Relaxed surfaces of Ti5Li11O16 (P-1)

Miller indices refer to the conventional cell with roughly a = 5.0 Å, b = 10.2 Å, c = 11.7 Å, alpha = 107.2°, beta = 90.0°, gamma = 100.0°. A slab's termination, or an adsorbate's site, needn't be the most stable one. Unless it was free, the lattice is the bulk crystal's, which may come from another functional.

A (110) slab (44 Li, 64 O and 20 Ti atoms, net moment 4 μB), relaxed in r2SCAN:
128
Lattice="11.6892 0 0 2.9923 11.7325 0 0 0 21.0897" pbc="T T F"
O 7.757 0.837 6.033
O 5.013 3.38 6.006
O 8.208 6.698 6.044
O 2.269 0.834 6.053
Li 9.523 5.142 6.137
Li 6.563 5.282 6.149
O 4.985 6.647 6.108
O 11.005 6.711 6.147
O 11 9.307 6.104
O 13.9 9.263 6.076
Li 9.286 2.144 6.168
Li 0.804 2.198 6.199
Li 3.716 5.046 6.204
Li 12.432 5.178 6.208
O 2.175 6.702 6.19
Li 6.602 7.96 6.194
Li 9.475 11.034 6.248
Li 12.065 11.032 6.182
Li 6.616 11.062 6.179
O 5.026 0.815 6.264
Ti 6.497 2.113 6.346
O 10.915 3.508 6.264
O 7.807 3.607 6.304
Ti 9.505 7.915 6.338
O 4.993 9.422 6.336
O 8.218 9.445 6.324
Li 3.804 11.064 6.263
O 10.716 0.286 6.425
Ti 3.563 2.083 6.37
O 2.277 3.594 6.366
Ti 3.682 7.891 6.354
Ti 12.439 8.083 6.416
Ti 10.89 3.508 8.045
Li 8.096 0.716 8.232
O 3.525 2.189 8.215
O 6.576 2.247 8.175
O 9.412 2.323 8.238
Ti 8.005 3.763 8.19
O 9.483 4.94 8.211
Li 5.169 6.516 8.244
O 3.762 8.047 8.186
O 9.43 8.035 8.18
O 12.439 8.06 8.191
Ti 5.162 9.519 8.213
Ti 8.052 9.549 8.217
Li 11.039 9.547 8.23
Li 13.839 9.62 8.228
O 6.608 10.816 8.227
Li 11.026 0.615 8.35
Li 2.103 0.733 8.332
O 0.682 2.288 8.277
Ti 2.103 3.714 8.274
Li 5.07 3.671 8.253
O 12.336 4.92 8.284
O 6.651 5.121 8.346
Li 7.998 6.617 8.296
O 6.61 8.212 8.297
O 12.453 11.029 8.251
Li 5.054 0.707 8.351
O 3.504 5.043 8.388
Li 10.979 6.485 8.399
Li 2.16 6.614 8.364
O 3.841 10.914 8.415
O 9.422 10.92 8.362
Li 3.656 2.163 10.241
Li 9.376 2.256 10.243
O 2.281 3.683 10.23
O 7.863 3.689 10.177
Li 9.543 7.989 10.23
Li 12.413 8.117 10.195
O 5.053 9.482 10.247
O 8.199 9.56 10.204
O 8.029 0.582 10.315
Li 6.609 2.137 10.258
O 10.94 3.573 10.341
O 5.094 6.391 10.295
Li 3.707 7.984 10.298
Li 6.534 8.087 10.349
O 11.057 9.683 10.308
Li 6.633 10.932 10.339
Ti 9.6 10.889 10.319
O 10.988 0.547 10.354
O 2.135 0.623 10.418
O 5.187 0.682 10.378
Li 0.616 2.154 10.362
O 5.096 3.787 10.365
Li 9.554 4.982 10.368
Ti 3.651 5.054 10.375
Ti 6.542 5.084 10.379
Li 12.353 5.054 10.363
O 10.954 6.542 10.401
O 2.274 6.568 10.413
O 7.941 6.556 10.407
O 13.91 9.663 10.381
Ti 3.699 10.839 10.402
Ti 12.503 11.096 10.548
Ti 2.214 0.758 12.246
Ti 5.148 0.788 12.223
O 9.685 2.588 12.168
Ti 10.954 6.52 12.177
Ti 8.02 6.712 12.239
O 9.427 11.008 12.226
O 3.685 2.056 12.327
Li 7.897 3.536 12.331
Li 2.23 3.569 12.345
O 3.486 5.157 12.268
O 6.709 5.181 12.257
Ti 2.199 6.687 12.255
O 3.896 10.996 12.289
O 12.478 11.094 12.328
Li 7.906 0.671 12.394
Li 11.115 0.725 12.424
Li 5.087 3.542 12.414
Li 11.329 3.572 12.41
Li 5.101 6.642 12.398
O 9.529 7.9 12.403
O 12.387 7.892 12.445
Li 5.139 9.318 12.445
Li 10.961 9.424 12.384
Li 7.986 9.558 12.391
O 6.443 2.037 12.541
O 9.493 5.339 12.515
O 12.393 5.296 12.489
O 3.495 7.905 12.549
O 6.718 7.956 12.485
Li 13.868 9.459 12.455
O 0.954 2.033 12.559
O 6.692 11.224 12.587

A (110) slab with H added as an adsorbate (1 H, 44 Li, 64 O and 20 Ti atoms, net moment 3 μB), relaxed in r2SCAN with the first 32 atoms held:
129
Lattice="11.6892 0 0 2.9923 11.7325 0 0 0 21.0897" pbc="T T F"
O 7.757 0.837 6.033
O 5.013 3.38 6.006
O 8.208 6.698 6.044
O 2.269 0.834 6.053
Li 9.523 5.142 6.137
Li 6.563 5.282 6.149
O 4.985 6.647 6.108
O 11.005 6.711 6.147
O 11 9.307 6.104
O 13.9 9.263 6.076
Li 9.286 2.144 6.168
Li 0.804 2.198 6.199
Li 3.716 5.046 6.204
Li 12.432 5.178 6.208
O 2.175 6.702 6.19
Li 6.602 7.96 6.194
Li 9.475 11.034 6.248
Li 12.065 11.032 6.182
Li 6.616 11.062 6.179
O 5.026 0.815 6.264
Ti 6.497 2.113 6.346
O 10.915 3.508 6.264
O 7.807 3.607 6.304
Ti 9.505 7.915 6.338
O 4.993 9.422 6.336
O 8.218 9.445 6.324
Li 3.804 11.064 6.263
O 10.716 0.286 6.425
Ti 3.563 2.083 6.37
O 2.277 3.594 6.366
Ti 3.682 7.891 6.354
Ti 12.439 8.083 6.416
Ti 10.903 3.563 8.034
Li 7.985 0.689 8.248
O 3.514 2.187 8.218
O 6.584 2.24 8.182
Ti 7.989 3.765 8.205
O 9.464 4.957 8.202
O 3.757 8.045 8.191
O 9.426 8.037 8.183
O 12.431 8.053 8.197
Ti 5.145 9.524 8.215
Ti 8.044 9.553 8.216
Li 13.873 9.604 8.159
O 6.596 10.819 8.232
Li 2.06 0.732 8.336
Li 10.931 0.721 8.27
O 0.665 2.316 8.302
O 9.444 2.351 8.334
Ti 2.11 3.718 8.269
Li 5.067 3.671 8.267
O 12.351 4.944 8.252
Li 5.162 6.516 8.257
Li 2.16 6.612 8.345
Li 7.978 6.625 8.297
O 6.601 8.212 8.302
Li 11 9.507 8.263
Li 5.031 0.692 8.368
O 3.511 5.035 8.401
O 6.641 5.103 8.367
Li 10.981 6.511 8.378
O 3.811 10.903 8.419
O 9.408 10.914 8.392
O 12.4 10.978 8.391
O 2.252 3.679 10.225
O 7.857 3.684 10.212
Li 9.546 7.988 10.241
Li 12.42 8.072 10.196
O 8.161 9.542 10.219
Ti 12.442 11.02 10.159
O 7.997 0.545 10.348
Li 3.61 2.146 10.261
Li 6.537 2.161 10.321
Li 9.277 2.167 10.342
O 10.839 3.521 10.332
Li 9.478 5.023 10.279
Li 12.382 5.079 10.298
O 5.073 6.376 10.322
Li 3.692 7.978 10.31
Li 6.524 8.098 10.344
O 5.027 9.49 10.251
Li 6.588 10.934 10.341
O 10.894 0.512 10.36
O 2.064 0.631 10.42
O 5.143 0.663 10.402
Li 0.626 2.161 10.373
O 5.08 3.769 10.392
Ti 3.64 5.04 10.393
Ti 6.528 5.069 10.429
O 2.253 6.547 10.419
O 7.919 6.548 10.41
O 10.92 6.479 10.378
O 10.996 9.629 10.373
O 13.863 9.637 10.397
Ti 3.647 10.834 10.411
Ti 9.544 10.857 10.391
Ti 10.923 6.434 12.162
Ti 8.012 6.735 12.242
Ti 2.128 0.761 12.255
Ti 5.077 0.764 12.253
Li 7.946 0.839 12.311
O 3.606 2.027 12.346
Li 2.085 3.595 12.333
O 3.441 5.123 12.283
O 6.699 5.197 12.283
Ti 2.178 6.652 12.268
O 3.85 10.973 12.282
O 9.359 10.99 12.262
Li 10.904 0.76 12.365
Li 8.154 3.727 12.412
O 12.325 5.176 12.424
Li 5.093 6.698 12.411
O 9.521 7.879 12.388
Li 11.006 9.334 12.353
Li 5.272 9.477 12.442
Li 7.971 9.542 12.411
O 0.857 2.021 12.543
O 9.496 2.247 12.467
Li 11.111 3.446 12.512
Li 5.035 3.51 12.451
O 9.443 5.315 12.526
O 12.34 7.787 12.481
O 6.708 7.976 12.495
Li 13.896 9.471 12.452
O 6.34 2.006 12.58
O 3.445 7.868 12.561
O 12.47 10.91 12.584
O 6.602 11.179 12.588
H 12.249 11.042 13.512

A (110) slab with H added as an adsorbate (1 H, 44 Li, 64 O and 20 Ti atoms, net moment 3 μB), relaxed in r2SCAN with the first 32 atoms held:
129
Lattice="11.6892 0 0 2.9923 11.7325 0 0 0 21.0897" pbc="T T F"
O 7.757 0.837 6.033
O 5.013 3.38 6.006
O 8.208 6.698 6.044
O 2.269 0.834 6.053
Li 9.523 5.142 6.137
Li 6.563 5.282 6.149
O 4.985 6.647 6.108
O 11.005 6.711 6.147
O 11 9.307 6.104
O 13.9 9.263 6.076
Li 9.286 2.144 6.168
Li 0.804 2.198 6.199
Li 3.716 5.046 6.204
Li 12.432 5.178 6.208
O 2.175 6.702 6.19
Li 6.602 7.96 6.194
Li 9.475 11.034 6.248
Li 12.065 11.032 6.182
Li 6.616 11.062 6.179
O 5.026 0.815 6.264
Ti 6.497 2.113 6.346
O 10.915 3.508 6.264
O 7.807 3.607 6.304
Ti 9.505 7.915 6.338
O 4.993 9.422 6.336
O 8.218 9.445 6.324
Li 3.804 11.064 6.263
O 10.716 0.286 6.425
Ti 3.563 2.083 6.37
O 2.277 3.594 6.366
Ti 3.682 7.891 6.354
Ti 12.439 8.083 6.416
Ti 10.883 3.548 8.044
O 3.52 2.188 8.214
O 6.585 2.248 8.183
O 9.419 2.33 8.245
Ti 8.003 3.734 8.202
O 9.48 4.949 8.214
O 12.373 4.953 8.23
O 3.763 8.044 8.187
O 9.43 8.035 8.177
O 12.438 8.057 8.19
Ti 5.157 9.52 8.216
Ti 8.053 9.554 8.218
Li 11.031 9.551 8.224
Li 13.84 9.624 8.218
O 6.604 10.819 8.227
O 12.443 11.022 8.242
Li 2.118 0.716 8.345
Li 8.092 0.71 8.255
Li 5.08 3.668 8.269
Ti 2.126 3.752 8.269
Li 5.167 6.511 8.257
Li 7.974 6.626 8.282
O 6.607 8.21 8.294
Li 10.985 0.63 8.366
Li 5.056 0.705 8.361
O 0.651 2.319 8.357
O 3.525 5.039 8.393
O 6.655 5.098 8.371
Li 11.006 6.511 8.367
Li 2.166 6.615 8.359
O 3.838 10.918 8.414
O 9.414 10.924 8.365
O 2.281 3.681 10.227
O 7.913 3.689 10.214
Li 9.451 5.156 10.24
Li 9.574 8.022 10.217
Li 12.421 8.096 10.183
O 5.054 9.488 10.244
O 8.193 9.55 10.2
O 8.029 0.564 10.338
Li 6.622 2.133 10.331
Li 3.659 2.154 10.259
Li 9.446 2.193 10.337
O 10.959 3.549 10.26
Li 12.351 5.027 10.306
O 5.099 6.376 10.317
Li 3.705 7.99 10.31
Li 6.543 8.093 10.336
O 11.035 9.655 10.288
Li 6.622 10.928 10.34
Ti 9.59 10.891 10.335
O 10.953 0.534 10.367
O 2.119 0.625 10.421
O 5.179 0.672 10.388
Li 0.743 2.1 10.392
O 5.106 3.771 10.392
Ti 3.654 5.046 10.409
Ti 6.541 5.063 10.408
O 10.951 6.511 10.363
O 2.285 6.554 10.413
O 7.944 6.558 10.392
O 13.915 9.635 10.358
Ti 3.679 10.835 10.405
Ti 12.484 11.033 10.555
Ti 10.955 6.468 12.146
Ti 5.126 0.75 12.243
Ti 8.029 6.73 12.224
O 9.399 10.977 12.227
Ti 2.178 0.754 12.255
Li 2.118 3.602 12.35
Li 8.19 3.707 12.313
O 3.469 5.134 12.28
O 6.737 5.196 12.27
Ti 2.187 6.674 12.259
O 12.459 10.949 12.317
O 3.875 10.978 12.283
Li 8 0.798 12.402
Li 10.964 0.785 12.401
O 3.646 2.019 12.351
Li 5.082 3.495 12.45
Li 11.124 3.469 12.354
O 9.493 5.298 12.44
Li 5.111 6.694 12.405
O 12.372 7.845 12.435
O 9.542 7.878 12.4
Li 10.991 9.405 12.391
Li 5.281 9.459 12.44
Li 8.005 9.543 12.374
O 0.899 2.029 12.509
O 12.369 5.241 12.455
O 6.731 7.972 12.471
Li 13.907 9.466 12.464
O 6.373 1.996 12.581
O 9.513 2.223 12.617
O 3.474 7.878 12.566
O 6.638 11.17 12.578
H 9.453 2.25 13.577

A (110) slab (44 Li, 64 O and 20 Ti atoms, net moment 4 μB), relaxed in r2SCAN with the first 32 atoms held:
128
Lattice="11.6892 0 0 2.9923 11.7325 0 0 0 21.0897" pbc="T T F"
O 7.757 0.837 6.033
O 5.013 3.38 6.006
O 8.208 6.698 6.044
O 2.269 0.834 6.053
Li 9.523 5.142 6.137
Li 6.563 5.282 6.149
O 4.985 6.647 6.108
O 11.005 6.711 6.147
O 11 9.307 6.104
O 13.9 9.263 6.076
Li 9.286 2.144 6.168
Li 0.804 2.198 6.199
Li 3.716 5.046 6.204
Li 12.432 5.178 6.208
O 2.175 6.702 6.19
Li 6.602 7.96 6.194
Li 9.475 11.034 6.248
Li 12.065 11.032 6.182
Li 6.616 11.062 6.179
O 5.026 0.815 6.264
Ti 6.497 2.113 6.346
O 10.915 3.508 6.264
O 7.807 3.607 6.304
Ti 9.505 7.915 6.338
O 4.993 9.422 6.336
O 8.218 9.445 6.324
Li 3.804 11.064 6.263
O 10.716 0.286 6.425
Ti 3.563 2.083 6.37
O 2.277 3.594 6.366
Ti 3.682 7.891 6.354
Ti 12.439 8.083 6.416
Ti 10.884 3.545 8.041
Li 8.084 0.698 8.247
O 3.519 2.187 8.214
O 6.585 2.248 8.182
O 9.417 2.326 8.233
Ti 7.998 3.741 8.198
O 9.481 4.947 8.214
O 12.367 4.947 8.236
O 3.764 8.044 8.187
O 9.431 8.035 8.177
O 12.438 8.056 8.19
Ti 5.158 9.52 8.217
Ti 8.055 9.556 8.219
Li 11.034 9.551 8.225
Li 13.842 9.62 8.223
O 6.606 10.819 8.228
O 12.448 11.022 8.24
Li 2.119 0.715 8.349
Ti 2.125 3.748 8.272
Li 5.079 3.665 8.271
Li 5.167 6.511 8.258
Li 7.975 6.628 8.283
O 6.608 8.211 8.295
Li 10.996 0.619 8.366
Li 5.059 0.706 8.362
O 0.648 2.316 8.358
O 3.523 5.038 8.394
O 6.654 5.098 8.369
Li 11.004 6.509 8.369
Li 2.166 6.615 8.361
O 3.84 10.917 8.417
O 9.419 10.925 8.363
Li 9.427 2.169 10.22
O 2.279 3.681 10.229
O 7.916 3.688 10.209
Li 9.449 5.153 10.246
Li 9.573 8.022 10.219
Li 12.421 8.092 10.185
O 5.058 9.487 10.246
O 8.197 9.552 10.199
O 8.039 0.564 10.332
Li 6.632 2.134 10.339
Li 3.665 2.153 10.261
O 10.938 3.527 10.277
Li 12.343 5.015 10.315
O 5.099 6.374 10.318
Li 3.705 7.99 10.314
Li 6.543 8.092 10.338
O 11.04 9.655 10.289
Li 6.629 10.93 10.341
Ti 9.596 10.893 10.336
O 10.957 0.533 10.372
O 2.125 0.624 10.424
O 5.187 0.673 10.389
Li 0.733 2.091 10.407
O 5.108 3.77 10.392
Ti 3.654 5.047 10.41
Ti 6.543 5.059 10.411
O 10.95 6.508 10.364
O 2.285 6.552 10.414
O 7.943 6.555 10.394
O 13.921 9.634 10.363
Ti 3.685 10.835 10.411
Ti 12.491 11.03 10.565
Ti 10.953 6.47 12.147
Ti 5.138 0.751 12.245
Ti 8.029 6.728 12.225
O 9.406 10.976 12.225
Ti 2.19 0.753 12.259
Li 8.2 3.7 12.342
O 3.471 5.133 12.28
O 6.738 5.192 12.272
Ti 2.186 6.671 12.261
O 12.461 10.942 12.323
O 3.882 10.98 12.288
Li 8.025 0.813 12.42
Li 10.985 0.772 12.437
O 3.66 2.02 12.351
Li 11.145 3.48 12.412
Li 2.134 3.598 12.355
O 9.492 5.302 12.443
Li 5.109 6.694 12.408
O 12.372 7.843 12.434
O 9.541 7.879 12.397
Li 10.99 9.408 12.394
Li 5.289 9.462 12.448
Li 8.011 9.542 12.375
O 0.919 2.029 12.523
O 9.547 2.222 12.505
Li 5.094 3.498 12.452
O 12.369 5.241 12.459
O 6.732 7.971 12.472
Li 13.905 9.457 12.472
O 6.388 1.997 12.577
O 3.472 7.873 12.57
O 6.649 11.17 12.579
